Relaxed surfaces of W (Pm-3n)

Miller indices refer to the conventional cell with roughly a = 5.1 Å. A slab's termination, or an adsorbate's site, needn't be the most stable one. Unless it was free, the lattice is the bulk crystal's, which may come from another functional.

A (100) slab with Cl added as an adsorbate (ClW32), relaxed in r2SCAN with the first 23 atoms held:
33
Lattice="7.1475 0 0 0 7.1475 0 0 0 24.848" pbc="T T F"
W 1.787 1.787 6.35
W 3.539 0.034 7.395
W 0.034 3.539 7.395
W 6.265 0.912 7.54
W 4.456 2.662 7.54
W 2.662 4.456 7.54
W 0.912 6.265 7.54
W 5.361 5.361 8.289
W 1.787 1.787 8.76
W 0 0 9.938
W 4.463 0.879 9.92
W 6.258 2.695 9.92
W 3.573 3.573 9.938
W 0.879 4.463 9.92
W 2.695 6.258 9.92
W 5.361 5.361 10.99
W 1.787 1.787 11.358
W 3.574 0 12.41
W 6.269 0.889 12.428
W 4.453 2.685 12.428
W 0 3.574 12.41
W 2.685 4.453 12.428
W 0.889 6.269 12.428
W 5.361 5.361 13.582
W 1.777 1.797 14.02
W 4.467 0.897 14.8
W 6.223 2.669 14.844
W 0.905 4.499 14.844
W 2.677 6.254 14.8
W 3.591 3.612 14.918
W 7.109 7.13 14.918
W 5.325 5.396 15.998
Cl 6.948 3.773 17.037

A (100) slab with Cl added as an adsorbate (ClW32), relaxed in r2SCAN with the first 23 atoms held:
33
Lattice="7.1475 0 0 0 7.1475 0 0 0 24.848" pbc="T T F"
W 1.787 1.787 6.35
W 3.539 0.034 7.395
W 0.034 3.539 7.395
W 6.265 0.912 7.54
W 4.456 2.662 7.54
W 2.662 4.456 7.54
W 0.912 6.265 7.54
W 5.361 5.361 8.289
W 1.787 1.787 8.76
W 0 0 9.938
W 4.463 0.879 9.92
W 6.258 2.695 9.92
W 3.573 3.573 9.938
W 0.879 4.463 9.92
W 2.695 6.258 9.92
W 5.361 5.361 10.99
W 1.787 1.787 11.358
W 3.574 0 12.41
W 6.269 0.889 12.428
W 4.453 2.685 12.428
W 0 3.574 12.41
W 2.685 4.453 12.428
W 0.889 6.269 12.428
W 5.361 5.361 13.533
W 1.786 1.786 14.056
W 4.495 0.875 14.798
W 6.224 2.699 14.797
W 0.875 4.495 14.798
W 2.699 6.224 14.797
W 3.633 3.633 14.962
W 7.085 7.085 14.961
W 5.359 5.359 16.12
Cl 5.37 5.37 18.369
